Relaxed structures from a DFT study of C at the (10-13)[1-210] symmetric tilt grain boundary in hcp Ru

They can include metastable forms and reference structures, such as a clean host or a free molecule. Learned potentials proposed many of the starting structures, and made any amorphous part.

A periodic cell (CRu132), relaxed in r2SCAN with the first 18 atoms held:
133
Lattice="8.1123 0 0 4.0562 8.2173 0 0 0 26.9493" pbc="T T T"
Ru 2.028 3.546 0
Ru 4.732 3.546 0
Ru 7.436 3.546 0
Ru 4.732 7.315 0
Ru 7.436 7.315 0
Ru 10.14 7.315 0
Ru 2.028 1.068 1.256
Ru 4.732 1.068 1.256
Ru 7.436 1.068 1.256
Ru 3.38 5.482 1.331
Ru 6.084 5.482 1.331
Ru 8.788 5.482 1.331
Ru 3.38 5.482 25.618
Ru 6.084 5.482 25.618
Ru 8.788 5.482 25.618
Ru 2.028 1.068 25.694
Ru 4.732 1.068 25.694
Ru 7.436 1.068 25.694
Ru 3.378 3.08 2.316
Ru 6.082 3.078 2.315
Ru 8.785 3.08 2.315
Ru 4.731 7.538 2.612
Ru 7.437 7.538 2.612
Ru 10.14 7.538 2.614
Ru 4.732 5.096 3.565
Ru 7.435 5.096 3.565
Ru 10.139 5.094 3.563
Ru 2.028 1.343 3.835
Ru 4.733 1.338 3.835
Ru 7.435 1.338 3.835
Ru 6.082 7.106 4.809
Ru 8.786 7.099 4.81
Ru 11.493 7.098 4.81
Ru 3.382 3.335 4.987
Ru 6.085 3.332 4.988
Ru 8.787 3.335 4.986
Ru 0.673 0.893 6.025
Ru 3.381 0.892 6.025
Ru 6.083 0.882 6.023
Ru 4.743 5.336 6.195
Ru 7.425 5.336 6.195
Ru 10.14 5.325 6.199
Ru 2.028 2.87 7.21
Ru 4.729 2.899 7.243
Ru 7.439 2.9 7.243
Ru 6.085 7.327 7.429
Ru 8.782 7.33 7.426
Ru 11.5 7.33 7.426
Ru 3.44 4.868 8.42
Ru 8.726 4.869 8.42
Ru 6.083 4.875 8.476
Ru 6.085 1.148 8.631
Ru 0.683 1.118 8.653
Ru 3.376 1.119 8.652
Ru 4.757 6.894 9.635
Ru 7.411 6.895 9.634
Ru 10.14 6.98 9.645
Ru 2.029 2.994 9.875
Ru 4.76 3.097 9.914
Ru 7.411 3.097 9.914
C 10.139 4.988 9.87
Ru 2.028 0.649 10.892
Ru 4.742 0.67 10.87
Ru 7.427 0.67 10.87
Ru 6.086 5.139 11.167
Ru 3.452 5.154 11.253
Ru 8.72 5.153 11.254
Ru 3.383 2.72 12.178
Ru 6.083 2.73 12.168
Ru 8.784 2.72 12.179
Ru 4.729 7.143 12.245
Ru 7.442 7.143 12.245
Ru 10.14 7.171 12.272
Ru 2.027 0.92 13.507
Ru 4.731 0.897 13.496
Ru 7.439 0.896 13.496
Ru 4.736 4.655 13.545
Ru 7.425 4.656 13.545
Ru 10.138 4.664 13.549
Ru 3.379 2.73 14.836
Ru 6.084 2.729 14.832
Ru 8.788 2.731 14.836
Ru 4.731 7.141 14.754
Ru 7.438 7.141 14.754
Ru 10.14 7.14 14.758
Ru 3.384 5.131 15.829
Ru 6.086 5.133 15.835
Ru 8.786 5.132 15.828
Ru 2.028 0.673 16.114
Ru 4.733 0.672 16.118
Ru 7.435 0.672 16.119
Ru 2.028 3.117 17.078
Ru 4.732 3.115 17.075
Ru 7.436 3.115 17.075
Ru 4.732 6.873 17.337
Ru 7.435 6.874 17.337
Ru 10.14 6.874 17.342
Ru 0.677 1.113 18.314
Ru 3.38 1.113 18.314
Ru 6.084 1.113 18.315
Ru 3.379 4.877 18.497
Ru 6.083 4.877 18.498
Ru 8.787 4.877 18.497
Ru 6.085 7.323 19.524
Ru 8.788 7.323 19.525
Ru 11.494 7.323 19.525
Ru 2.028 2.886 19.72
Ru 4.732 2.886 19.72
Ru 7.436 2.886 19.721
Ru 4.732 5.325 20.737
Ru 7.436 5.325 20.737
Ru 10.14 5.326 20.738
Ru 0.675 0.889 20.932
Ru 3.379 0.89 20.932
Ru 6.083 0.889 20.933
Ru 3.381 3.335 21.961
Ru 6.085 3.335 21.961
Ru 8.789 3.335 21.961
Ru 6.083 7.099 22.142
Ru 8.787 7.099 22.142
Ru 11.492 7.099 22.141
Ru 2.028 1.339 23.118
Ru 4.732 1.34 23.118
Ru 7.436 1.339 23.118
Ru 4.732 5.095 23.383
Ru 7.436 5.095 23.383
Ru 10.14 5.095 23.382
Ru 4.732 7.536 24.337
Ru 7.436 7.536 24.336
Ru 10.14 7.536 24.337
Ru 3.378 3.079 24.633
Ru 6.082 3.079 24.633
Ru 8.786 3.079 24.633

A periodic cell (CRu132), relaxed in r2SCAN with the first 18 atoms held:
133
Lattice="8.1123 0 0 4.0562 8.2173 0 0 0 26.9493" pbc="T T T"
Ru 2.028 3.546 0
Ru 4.732 3.546 0
Ru 7.436 3.546 0
Ru 4.732 7.315 0
Ru 7.436 7.315 0
Ru 10.14 7.315 0
Ru 2.028 1.068 1.256
Ru 4.732 1.068 1.256
Ru 7.436 1.068 1.256
Ru 3.38 5.482 1.331
Ru 6.084 5.482 1.331
Ru 8.788 5.482 1.331
Ru 3.38 5.482 25.618
Ru 6.084 5.482 25.618
Ru 8.788 5.482 25.618
Ru 2.028 1.068 25.694
Ru 4.732 1.068 25.694
Ru 7.436 1.068 25.694
Ru 3.379 3.08 2.318
Ru 6.082 3.08 2.318
Ru 8.786 3.08 2.317
Ru 4.732 7.537 2.614
Ru 7.436 7.537 2.612
Ru 10.14 7.537 2.612
Ru 4.731 5.096 3.566
Ru 7.437 5.098 3.567
Ru 10.138 5.098 3.566
Ru 2.03 1.342 3.829
Ru 4.732 1.34 3.831
Ru 7.434 1.342 3.829
Ru 6.086 7.102 4.811
Ru 8.787 7.096 4.811
Ru 11.488 7.102 4.811
Ru 3.382 3.335 4.989
Ru 6.083 3.335 4.99
Ru 8.789 3.333 4.995
Ru 0.675 0.89 6.003
Ru 3.383 0.89 6.018
Ru 6.08 0.89 6.018
Ru 4.731 5.328 6.208
Ru 7.436 5.32 6.217
Ru 10.14 5.319 6.217
Ru 2.034 2.887 7.229
Ru 4.732 2.895 7.23
Ru 7.43 2.888 7.228
Ru 6.081 7.333 7.436
Ru 8.789 7.32 7.434
Ru 11.497 7.333 7.436
Ru 3.39 4.902 8.443
Ru 6.072 4.903 8.442
Ru 8.787 4.886 8.453
Ru 0.677 1.066 8.593
Ru 3.409 1.108 8.628
Ru 6.057 1.108 8.629
Ru 4.731 6.845 9.634
Ru 7.437 6.883 9.634
Ru 10.139 6.883 9.633
Ru 4.733 3.13 9.905
Ru 2.121 3.18 9.896
Ru 7.344 3.18 9.896
C 8.788 1.946 10.461
Ru 2.112 0.612 10.865
Ru 7.352 0.612 10.865
Ru 4.732 0.675 10.86
Ru 3.376 5.13 11.159
Ru 6.091 5.131 11.158
Ru 8.79 5.178 11.157
Ru 3.41 2.746 12.19
Ru 6.053 2.748 12.19
Ru 4.733 7.144 12.244
Ru 8.787 2.821 12.265
Ru 7.455 7.128 12.254
Ru 10.122 7.128 12.254
Ru 2.038 0.895 13.509
Ru 4.734 0.892 13.503
Ru 7.428 0.895 13.509
Ru 4.729 4.682 13.491
Ru 7.424 4.686 13.498
Ru 10.147 4.686 13.499
Ru 3.387 2.732 14.837
Ru 6.077 2.732 14.837
Ru 4.732 7.152 14.75
Ru 7.437 7.152 14.757
Ru 10.14 7.152 14.757
Ru 8.788 2.721 14.855
Ru 3.38 5.136 15.819
Ru 6.087 5.136 15.819
Ru 8.79 5.135 15.825
Ru 2.027 0.681 16.116
Ru 4.732 0.686 16.118
Ru 7.437 0.681 16.116
Ru 2.032 3.121 17.073
Ru 4.733 3.123 17.073
Ru 7.433 3.121 17.073
Ru 4.732 6.875 17.332
Ru 7.437 6.875 17.337
Ru 10.139 6.875 17.337
Ru 0.676 1.117 18.313
Ru 3.38 1.117 18.312
Ru 6.085 1.117 18.312
Ru 3.379 4.884 18.497
Ru 6.083 4.884 18.497
Ru 8.787 4.881 18.496
Ru 6.084 7.327 19.523
Ru 8.789 7.327 19.525
Ru 11.494 7.327 19.522
Ru 2.028 2.89 19.72
Ru 4.732 2.891 19.721
Ru 7.436 2.89 19.72
Ru 4.732 5.328 20.735
Ru 7.436 5.329 20.735
Ru 10.14 5.328 20.735
Ru 0.675 0.892 20.93
Ru 3.379 0.891 20.929
Ru 6.083 0.891 20.929
Ru 3.381 3.337 21.96
Ru 6.085 3.337 21.96
Ru 8.789 3.337 21.961
Ru 6.083 7.101 22.141
Ru 8.788 7.101 22.14
Ru 11.491 7.101 22.141
Ru 2.028 1.342 23.117
Ru 4.732 1.342 23.118
Ru 7.436 1.342 23.117
Ru 4.732 5.098 23.382
Ru 7.436 5.097 23.382
Ru 10.14 5.097 23.382
Ru 4.732 7.538 24.336
Ru 7.436 7.537 24.336
Ru 10.14 7.537 24.336
Ru 3.378 3.079 24.632
Ru 6.082 3.08 24.632
Ru 8.786 3.079 24.633

A periodic cell (CRu132), relaxed in r2SCAN with the first 18 atoms held:
133
Lattice="8.1123 0 0 4.0562 8.2173 0 0 0 26.9493" pbc="T T T"
Ru 2.028 3.546 0
Ru 4.732 3.546 0
Ru 7.436 3.546 0
Ru 4.732 7.315 0
Ru 7.436 7.315 0
Ru 10.14 7.315 0
Ru 2.028 1.068 1.256
Ru 4.732 1.068 1.256
Ru 7.436 1.068 1.256
Ru 3.38 5.482 1.331
Ru 6.084 5.482 1.331
Ru 8.788 5.482 1.331
Ru 3.38 5.482 25.618
Ru 6.084 5.482 25.618
Ru 8.788 5.482 25.618
Ru 2.028 1.068 25.694
Ru 4.732 1.068 25.694
Ru 7.436 1.068 25.694
Ru 3.378 3.079 2.314
Ru 6.082 3.079 2.314
Ru 8.787 3.078 2.316
Ru 4.732 7.537 2.611
Ru 7.437 7.535 2.612
Ru 10.14 7.535 2.612
Ru 4.731 5.096 3.563
Ru 7.435 5.095 3.565
Ru 10.14 5.095 3.565
Ru 2.029 1.339 3.829
Ru 4.733 1.341 3.827
Ru 7.436 1.339 3.829
Ru 6.083 7.1 4.803
Ru 8.787 7.098 4.804
Ru 11.491 7.1 4.803
Ru 3.382 3.333 4.985
Ru 6.084 3.333 4.985
Ru 8.789 3.335 4.981
Ru 0.676 0.887 6.014
Ru 3.381 0.885 6.014
Ru 6.083 0.885 6.015
Ru 4.733 5.325 6.206
Ru 7.437 5.323 6.209
Ru 10.142 5.323 6.209
Ru 2.029 2.883 7.221
Ru 4.732 2.89 7.224
Ru 7.436 2.883 7.221
Ru 6.086 7.324 7.421
Ru 8.79 7.321 7.415
Ru 11.493 7.324 7.421
Ru 3.385 4.886 8.435
Ru 6.081 4.887 8.435
Ru 8.789 4.873 8.445
Ru 0.678 1.115 8.616
Ru 3.384 1.107 8.628
Ru 6.085 1.107 8.628
Ru 4.732 6.869 9.611
Ru 7.442 6.864 9.614
Ru 10.135 6.864 9.614
Ru 2.05 3.106 9.853
Ru 4.734 3.132 9.874
Ru 7.418 3.106 9.853
Ru 2.036 0.67 10.828
Ru 4.734 0.714 10.832
Ru 7.432 0.67 10.829
Ru 3.39 5.124 11.118
Ru 6.078 5.125 11.116
Ru 8.79 5.138 11.085
Ru 8.789 2.622 11.948
Ru 3.384 2.707 12.116
Ru 6.081 2.708 12.117
Ru 4.734 7.144 12.198
Ru 7.438 7.177 12.184
Ru 10.143 7.177 12.185
Ru 2.066 0.821 13.475
Ru 7.404 0.822 13.475
Ru 4.735 0.863 13.475
C 8.78 3.772 13.476
Ru 4.729 4.594 13.475
Ru 7.272 4.926 13.475
Ru 10.293 4.92 13.475
Ru 3.385 2.706 14.835
Ru 6.082 2.707 14.835
Ru 4.733 7.144 14.752
Ru 7.437 7.178 14.765
Ru 10.143 7.177 14.765
Ru 8.789 2.621 15.002
Ru 3.39 5.123 15.832
Ru 6.077 5.124 15.834
Ru 8.79 5.137 15.865
Ru 2.036 0.669 16.122
Ru 4.734 0.712 16.118
Ru 7.431 0.669 16.122
Ru 2.05 3.104 17.096
Ru 4.734 3.132 17.075
Ru 7.418 3.104 17.096
Ru 4.732 6.867 17.338
Ru 7.442 6.863 17.335
Ru 10.136 6.863 17.335
Ru 0.677 1.114 18.334
Ru 3.383 1.107 18.322
Ru 6.084 1.107 18.322
Ru 3.384 4.884 18.515
Ru 6.081 4.885 18.515
Ru 8.788 4.871 18.506
Ru 6.086 7.323 19.528
Ru 8.79 7.32 19.534
Ru 11.493 7.323 19.528
Ru 2.029 2.881 19.729
Ru 4.732 2.889 19.725
Ru 7.436 2.882 19.73
Ru 4.733 5.325 20.744
Ru 7.437 5.323 20.74
Ru 10.141 5.323 20.74
Ru 0.676 0.886 20.936
Ru 3.381 0.884 20.936
Ru 6.083 0.884 20.936
Ru 3.381 3.333 21.964
Ru 6.084 3.333 21.964
Ru 8.789 3.334 21.969
Ru 6.084 7.1 22.147
Ru 8.788 7.097 22.146
Ru 11.492 7.099 22.147
Ru 2.029 1.34 23.12
Ru 4.733 1.341 23.123
Ru 7.437 1.34 23.12
Ru 4.732 5.097 23.386
Ru 7.436 5.095 23.384
Ru 10.14 5.095 23.384
Ru 4.732 7.537 24.339
Ru 7.436 7.535 24.338
Ru 10.141 7.535 24.338
Ru 3.379 3.079 24.635
Ru 6.083 3.079 24.635
Ru 8.787 3.078 24.634

A periodic cell (CRu132), relaxed in r2SCAN with the first 18 atoms held:
133
Lattice="8.1123 0 0 4.0562 8.2173 0 0 0 26.9493" pbc="T T T"
Ru 2.028 3.546 0
Ru 4.732 3.546 0
Ru 7.436 3.546 0
Ru 4.732 7.315 0
Ru 7.436 7.315 0
Ru 10.14 7.315 0
Ru 2.028 1.068 1.256
Ru 4.732 1.068 1.256
Ru 7.436 1.068 1.256
Ru 3.38 5.482 1.331
Ru 6.084 5.482 1.331
Ru 8.788 5.482 1.331
Ru 3.38 5.482 25.618
Ru 6.084 5.482 25.618
Ru 8.788 5.482 25.618
Ru 2.028 1.068 25.694
Ru 4.732 1.068 25.694
Ru 7.436 1.068 25.694
Ru 3.378 3.081 2.315
Ru 6.083 3.083 2.309
Ru 8.786 3.081 2.315
Ru 4.732 7.539 2.61
Ru 7.437 7.539 2.61
Ru 10.141 7.539 2.61
Ru 4.732 5.098 3.564
Ru 7.435 5.098 3.564
Ru 10.14 5.099 3.562
Ru 2.029 1.344 3.83
Ru 4.733 1.344 3.83
Ru 7.436 1.343 3.83
Ru 6.083 7.109 4.798
Ru 8.786 7.104 4.804
Ru 11.492 7.105 4.804
Ru 3.381 3.342 4.982
Ru 6.085 3.335 4.986
Ru 8.79 3.342 4.983
Ru 0.676 0.897 6.015
Ru 3.379 0.896 6.015
Ru 6.084 0.896 6.008
Ru 4.737 5.333 6.205
Ru 7.433 5.333 6.205
Ru 10.142 5.338 6.194
Ru 2.029 2.903 7.225
Ru 4.736 2.895 7.231
Ru 7.433 2.895 7.231
Ru 6.086 7.329 7.417
Ru 8.786 7.333 7.416
Ru 11.498 7.333 7.416
Ru 3.384 4.879 8.428
Ru 6.084 4.897 8.443
Ru 8.785 4.879 8.428
Ru 0.678 1.137 8.625
Ru 3.382 1.137 8.625
Ru 6.086 1.113 8.631
Ru 4.75 6.913 9.602
Ru 7.419 6.914 9.602
Ru 10.141 6.901 9.587
Ru 2.029 3.113 9.889
Ru 4.733 3.111 9.881
Ru 7.439 3.112 9.881
Ru 2.029 0.697 10.842
Ru 4.707 0.704 10.841
Ru 7.463 0.703 10.841
Ru 3.5 5.125 10.989
Ru 8.675 5.126 10.989
Ru 6.088 5.138 11.188
Ru 6.085 2.726 12.143
Ru 3.386 2.708 12.165
Ru 8.782 2.708 12.165
C 10.145 5.352 12.174
Ru 4.769 7.16 12.21
Ru 7.403 7.16 12.21
Ru 10.142 7.278 12.195
Ru 2.03 0.864 13.483
Ru 4.738 0.855 13.494
Ru 7.434 0.855 13.493
Ru 4.754 4.643 13.521
Ru 7.412 4.643 13.521
Ru 10.14 4.547 13.837
Ru 4.737 7.116 14.744
Ru 7.434 7.115 14.745
Ru 6.085 2.705 14.835
Ru 10.142 7.13 14.782
Ru 3.413 2.685 14.86
Ru 8.757 2.685 14.861
Ru 6.086 5.117 15.83
Ru 3.415 5.105 15.887
Ru 8.756 5.106 15.887
Ru 4.731 0.645 16.122
Ru 7.439 0.645 16.123
Ru 2.029 0.654 16.119
Ru 2.03 3.091 17.09
Ru 4.739 3.088 17.091
Ru 7.431 3.088 17.09
Ru 4.741 6.865 17.348
Ru 7.428 6.865 17.349
Ru 10.141 6.853 17.352
Ru 0.677 1.097 18.321
Ru 3.381 1.098 18.321
Ru 6.085 1.089 18.325
Ru 3.383 4.855 18.514
Ru 6.084 4.864 18.51
Ru 8.785 4.855 18.513
Ru 6.085 7.309 19.535
Ru 8.788 7.305 19.533
Ru 11.495 7.305 19.532
Ru 2.029 2.871 19.729
Ru 4.734 2.869 19.729
Ru 7.435 2.868 19.729
Ru 4.733 5.313 20.745
Ru 7.435 5.313 20.746
Ru 10.14 5.316 20.75
Ru 0.674 0.876 20.939
Ru 3.38 0.876 20.938
Ru 6.084 0.875 20.942
Ru 3.381 3.326 21.967
Ru 6.085 3.326 21.968
Ru 8.789 3.327 21.967
Ru 6.084 7.091 22.15
Ru 8.788 7.089 22.148
Ru 11.492 7.09 22.148
Ru 2.029 1.333 23.121
Ru 4.732 1.332 23.122
Ru 7.437 1.333 23.122
Ru 4.732 5.088 23.387
Ru 7.436 5.089 23.388
Ru 10.14 5.089 23.389
Ru 4.732 7.532 24.34
Ru 7.436 7.532 24.34
Ru 10.14 7.532 24.34
Ru 3.378 3.076 24.635
Ru 6.082 3.077 24.637
Ru 8.787 3.076 24.636

A periodic cell (CRu131), relaxed in r2SCAN with the first 18 atoms held:
132
Lattice="8.1123 0 0 4.0562 8.2173 0 0 0 26.9493" pbc="T T T"
Ru 2.028 3.546 0
Ru 4.732 3.546 0
Ru 7.436 3.546 0
Ru 4.732 7.315 0
Ru 7.436 7.315 0
Ru 10.14 7.315 0
Ru 2.028 1.068 1.256
Ru 4.732 1.068 1.256
Ru 7.436 1.068 1.256
Ru 3.38 5.482 1.331
Ru 6.084 5.482 1.331
Ru 8.788 5.482 1.331
Ru 3.38 5.482 25.618
Ru 6.084 5.482 25.618
Ru 8.788 5.482 25.618
Ru 2.028 1.068 25.694
Ru 4.732 1.068 25.694
Ru 7.436 1.068 25.694
Ru 3.378 3.084 2.317
Ru 6.082 3.083 2.317
Ru 8.787 3.081 2.322
Ru 4.732 7.541 2.62
Ru 7.437 7.543 2.617
Ru 10.14 7.543 2.617
Ru 4.731 5.103 3.573
Ru 7.435 5.102 3.572
Ru 10.141 5.103 3.572
Ru 2.029 1.35 3.834
Ru 4.732 1.339 3.844
Ru 7.436 1.349 3.834
Ru 6.084 7.105 4.824
Ru 8.788 7.109 4.817
Ru 11.491 7.106 4.824
Ru 3.381 3.344 4.997
Ru 6.084 3.345 4.996
Ru 8.789 3.342 4.997
Ru 0.675 0.897 6.026
Ru 3.379 0.906 6.035
Ru 6.085 0.905 6.034
Ru 4.732 5.334 6.229
Ru 7.44 5.339 6.222
Ru 10.138 5.339 6.223
Ru 2.026 2.901 7.241
Ru 4.732 2.897 7.244
Ru 7.44 2.902 7.241
Ru 6.085 7.337 7.44
Ru 8.789 7.337 7.439
Ru 11.494 7.337 7.44
Ru 3.373 4.889 8.473
Ru 6.091 4.889 8.472
Ru 8.788 4.931 8.467
Ru 0.677 1.124 8.648
Ru 3.369 1.14 8.661
Ru 6.098 1.14 8.66
Ru 4.733 6.893 9.627
Ru 7.448 6.873 9.606
Ru 10.129 6.872 9.606
Ru 4.733 3.125 9.881
Ru 2.014 3.155 9.904
Ru 7.452 3.154 9.904
Ru 2.012 0.714 10.837
Ru 4.733 0.695 10.843
Ru 7.452 0.714 10.837
Ru 3.415 5.129 11.132
Ru 6.055 5.129 11.131
Ru 3.371 2.733 12.135
Ru 6.091 2.734 12.135
Ru 7.417 7.11 12.149
Ru 10.161 7.112 12.15
Ru 8.788 2.748 12.157
Ru 4.733 7.16 12.206
Ru 2.042 0.848 13.445
Ru 7.425 0.848 13.444
C 8.788 6.204 13.394
Ru 4.734 0.915 13.467
Ru 4.728 4.667 13.475
Ru 7.41 4.656 13.502
Ru 10.163 4.654 13.503
Ru 4.732 7.135 14.729
Ru 7.432 7.117 14.748
Ru 10.144 7.117 14.748
Ru 3.383 2.7 14.815
Ru 6.081 2.699 14.815
Ru 8.788 2.703 14.808
Ru 3.39 5.109 15.802
Ru 6.076 5.109 15.802
Ru 8.79 5.097 15.867
Ru 2.021 0.677 16.096
Ru 4.732 0.683 16.101
Ru 7.443 0.678 16.096
Ru 2.031 3.102 17.056
Ru 4.732 3.108 17.065
Ru 7.433 3.102 17.056
Ru 4.731 6.863 17.314
Ru 7.432 6.862 17.324
Ru 10.144 6.863 17.324
Ru 0.676 1.106 18.299
Ru 3.38 1.102 18.297
Ru 6.085 1.102 18.297
Ru 3.38 4.87 18.483
Ru 6.082 4.87 18.483
Ru 8.788 4.865 18.483
Ru 6.083 7.313 19.511
Ru 8.789 7.315 19.518
Ru 11.494 7.314 19.512
Ru 2.029 2.878 19.707
Ru 4.732 2.877 19.709
Ru 7.436 2.878 19.707
Ru 4.732 5.319 20.726
Ru 7.436 5.319 20.726
Ru 10.14 5.319 20.726
Ru 0.675 0.882 20.921
Ru 3.379 0.88 20.92
Ru 6.084 0.88 20.92
Ru 3.38 3.329 21.951
Ru 6.085 3.329 21.95
Ru 8.788 3.331 21.953
Ru 6.083 7.095 22.135
Ru 8.788 7.094 22.133
Ru 11.492 7.095 22.136
Ru 2.028 1.336 23.111
Ru 4.732 1.339 23.113
Ru 7.436 1.336 23.111
Ru 4.732 5.094 23.379
Ru 7.436 5.093 23.378
Ru 10.139 5.093 23.378
Ru 4.732 7.534 24.334
Ru 7.436 7.535 24.332
Ru 10.14 7.535 24.332
Ru 3.378 3.077 24.627
Ru 6.082 3.077 24.627
Ru 8.786 3.078 24.628

A slab (CRu132), relaxed in r2SCAN with the first 18 atoms held:
133
Lattice="8.1123 0 0 4.0562 8.2173 0 0 0 38.53" pbc="T T F"
Ru 3.381 5.483 18.54
Ru 6.085 5.483 18.54
Ru 8.789 5.483 18.54
Ru 2.029 1.065 18.611
Ru 4.733 1.065 18.611
Ru 7.437 1.065 18.611
Ru 2.029 3.547 19.868
Ru 4.733 3.547 19.868
Ru 7.437 3.547 19.868
Ru 4.733 7.319 19.875
Ru 7.437 7.319 19.875
Ru 10.141 7.319 19.875
Ru 2.029 1.07 21.126
Ru 4.733 1.07 21.126
Ru 7.437 1.07 21.126
Ru 3.381 5.483 21.204
Ru 6.085 5.483 21.204
Ru 8.789 5.483 21.204
C 8.794 6.092 6.409
Ru 2.027 0.919 6.498
Ru 7.455 0.919 6.498
Ru 4.741 0.956 6.466
Ru 7.423 4.642 6.648
Ru 10.166 4.644 6.646
Ru 4.738 4.663 6.707
Ru 7.432 7.176 7.446
Ru 10.157 7.178 7.449
Ru 4.738 7.171 7.54
Ru 3.397 2.707 7.739
Ru 6.081 2.707 7.739
Ru 8.796 2.701 7.727
Ru 3.387 5.125 8.79
Ru 6.091 5.125 8.79
Ru 8.795 5.112 8.809
Ru 2.021 0.668 9.003
Ru 4.737 0.658 8.98
Ru 7.456 0.668 9.003
Ru 2.034 3.124 9.996
Ru 4.737 3.121 9.999
Ru 7.441 3.124 9.997
Ru 4.737 6.902 10.191
Ru 7.44 6.903 10.183
Ru 10.147 6.903 10.184
Ru 0.682 1.12 11.216
Ru 3.387 1.116 11.2
Ru 6.089 1.116 11.2
Ru 3.386 4.878 11.404
Ru 6.088 4.877 11.405
Ru 8.793 4.877 11.404
Ru 6.092 7.315 12.401
Ru 8.793 7.316 12.403
Ru 11.494 7.315 12.402
Ru 2.034 2.893 12.633
Ru 4.736 2.892 12.635
Ru 7.439 2.892 12.632
Ru 4.737 5.34 13.649
Ru 7.441 5.338 13.647
Ru 10.144 5.338 13.648
Ru 0.679 0.884 13.828
Ru 3.385 0.89 13.831
Ru 6.087 0.89 13.831
Ru 3.384 3.336 14.868
Ru 6.088 3.336 14.867
Ru 8.792 3.336 14.871
Ru 6.086 7.104 15.046
Ru 8.791 7.105 15.046
Ru 11.495 7.104 15.046
Ru 2.031 1.339 16.025
Ru 4.735 1.339 16.026
Ru 7.439 1.338 16.025
Ru 4.734 5.098 16.298
Ru 7.438 5.096 16.297
Ru 10.142 5.096 16.298
Ru 7.439 7.536 17.25
Ru 10.143 7.536 17.249
Ru 4.734 7.537 17.25
Ru 3.381 3.081 17.547
Ru 6.085 3.081 17.548
Ru 8.789 3.081 17.548
Ru 3.38 3.079 22.199
Ru 6.084 3.079 22.199
Ru 8.788 3.079 22.199
Ru 4.733 7.538 22.493
Ru 7.437 7.538 22.493
Ru 10.141 7.538 22.493
Ru 4.733 5.104 23.446
Ru 7.437 5.104 23.445
Ru 10.141 5.104 23.445
Ru 2.029 1.346 23.711
Ru 4.734 1.346 23.711
Ru 7.438 1.346 23.711
Ru 6.086 7.109 24.688
Ru 8.79 7.109 24.688
Ru 11.494 7.109 24.688
Ru 3.382 3.345 24.87
Ru 6.086 3.345 24.87
Ru 8.79 3.345 24.869
Ru 0.677 0.889 25.909
Ru 3.381 0.889 25.909
Ru 6.085 0.889 25.909
Ru 4.734 5.324 26.108
Ru 7.438 5.324 26.108
Ru 10.142 5.324 26.107
Ru 2.03 2.882 27.116
Ru 4.734 2.882 27.116
Ru 7.438 2.882 27.116
Ru 6.087 7.331 27.327
Ru 8.791 7.331 27.327
Ru 11.495 7.331 27.327
Ru 3.382 4.897 28.337
Ru 6.087 4.897 28.337
Ru 8.791 4.897 28.337
Ru 0.678 1.12 28.54
Ru 3.382 1.12 28.54
Ru 6.086 1.12 28.54
Ru 4.735 6.872 29.543
Ru 7.439 6.872 29.543
Ru 10.143 6.872 29.543
Ru 2.031 3.127 29.729
Ru 4.735 3.127 29.729
Ru 7.439 3.127 29.729
Ru 2.032 0.726 30.813
Ru 4.736 0.726 30.813
Ru 7.44 0.726 30.813
Ru 3.383 5.176 30.998
Ru 6.087 5.176 30.998
Ru 8.791 5.176 30.998
Ru 3.382 2.685 31.824
Ru 6.087 2.685 31.823
Ru 8.791 2.685 31.824
Ru 4.736 7.116 32.036
Ru 7.44 7.115 32.036
Ru 10.144 7.115 32.036
